Relaxed structures from a DFT study of a free-standing 1.47 nm diameter [100] nanowire of RuAl (Pm-3m); 38 atoms per repeat

They can include metastable forms, forms that only their symmetry keeps from distorting, and reference structures, such as a clean host or a free molecule. Many lattices were held, and may come from another functional.

A wire (19 Al and 19 Ru atoms), relaxed in PBEsol:
38
Lattice="2.983 0 0 0 25.1 0 0 -12.55 21.7372" pbc="T F F"
Ru 0 5.718 4.331
Ru 0 8.237 4.285
Al 1.492 9.883 5.65
Al 1.492 4.071 5.715
Al 1.492 7.013 5.884
Ru 0 11.367 7.082
Ru 0 2.567 7.161
Ru 0 5.517 7.215
Ru 0 8.505 7.224
Al 1.492 12.725 8.511
Al 1.492 4.052 8.645
Al 1.492 1.121 8.665
Al 1.492 7.018 8.684
Al 1.492 9.988 8.685
Ru 0 2.621 10.11
Ru 0 5.538 10.131
Ru 0 8.502 10.14
Ru 0 11.565 10.132
Ru 0 -0.263 10.312
Al 1.492 1.291 11.607
Al 1.492 4.09 11.611
Al 1.492 7.03 11.624
Al 1.492 9.981 11.608
Al 1.492 12.781 11.708
Ru 0 -0.309 12.83
Ru 0 2.631 13.099
Ru 0 5.546 13.095
Ru 0 8.492 13.086
Ru 0 11.432 13.129
Al 1.492 1.056 14.477
Al 1.492 4.092 14.582
Al 1.492 7.014 14.574
Al 1.492 9.982 14.576
Ru 0 2.489 15.961
Ru 0 8.536 16.025
Ru 0 5.539 16.159
Al 1.492 3.918 17.319
Al 1.492 7.115 17.374

A wire (19 Al and 19 Ru atoms), relaxed in r2SCAN:
38
Lattice="2.983 0 0 0 25.1 0 0 -12.55 21.7372" pbc="T F F"
Ru 0 5.712 4.288
Ru 0 8.231 4.255
Al 1.492 4.098 5.72
Al 1.492 9.856 5.662
Al 1.492 7 5.869
Ru 0 2.546 7.14
Ru 0 11.397 7.059
Ru 0 5.513 7.219
Ru 0 8.498 7.216
Al 1.492 12.733 8.503
Al 1.492 4.044 8.638
Al 1.492 1.125 8.692
Al 1.492 7.025 8.69
Al 1.492 9.997 8.663
Ru 0 2.625 10.107
Ru 0 5.545 10.139
Ru 0 8.525 10.145
Ru 0 11.576 10.121
Ru 0 -0.305 10.308
Al 1.492 1.276 11.595
Al 1.492 4.096 11.618
Al 1.492 7.038 11.631
Al 1.492 9.999 11.622
Al 1.492 12.775 11.704
Ru 0 -0.338 12.825
Ru 0 2.623 13.092
Ru 0 5.551 13.118
Ru 0 8.506 13.099
Ru 0 11.462 13.151
Al 1.492 1.067 14.45
Al 1.492 4.07 14.591
Al 1.492 7.029 14.592
Al 1.492 9.984 14.577
Ru 0 2.466 15.99
Ru 0 8.558 16.055
Ru 0 5.528 16.169
Al 1.492 3.909 17.327
Al 1.492 7.111 17.367

A wire (19 Al and 19 Ru atoms, net moment 5.7 μB), relaxed in r2SCAN:
38
Lattice="2.983 0 0 0 25.1 0 0 -12.55 21.7372" pbc="T F F"
Ru 0 5.693 4.294
Ru 0 8.25 4.261
Al 1.492 4.066 5.71
Al 1.491 9.886 5.661
Al 1.492 7.003 5.865
Ru 0 2.547 7.141
Ru 0 11.406 7.06
Ru 0 5.509 7.201
Ru 0 8.499 7.205
Al 1.491 12.736 8.502
Al 1.492 4.051 8.645
Al 1.492 1.116 8.661
Al 1.492 7.023 8.688
Al 1.492 9.998 8.662
Ru 0 2.606 10.103
Ru 0 5.548 10.141
Ru 0 8.527 10.143
Ru 0 11.58 10.122
Ru 0 -0.299 10.289
Al 1.492 1.272 11.598
Al 1.492 4.094 11.616
Al 1.492 7.037 11.63
Al 1.492 10 11.621
Al 1.492 12.78 11.705
Ru 0 -0.334 12.845
Ru 0 2.612 13.093
Ru 0 5.55 13.12
Ru 0 8.506 13.099
Ru 0 11.467 13.153
Al 1.492 1.066 14.481
Al 1.492 4.069 14.592
Al 1.492 7.028 14.593
Al 1.492 9.983 14.576
Ru 0 2.466 15.999
Ru 0 8.56 16.06
Ru 0 5.529 16.173
Al 1.492 3.908 17.329
Al 1.492 7.111 17.372
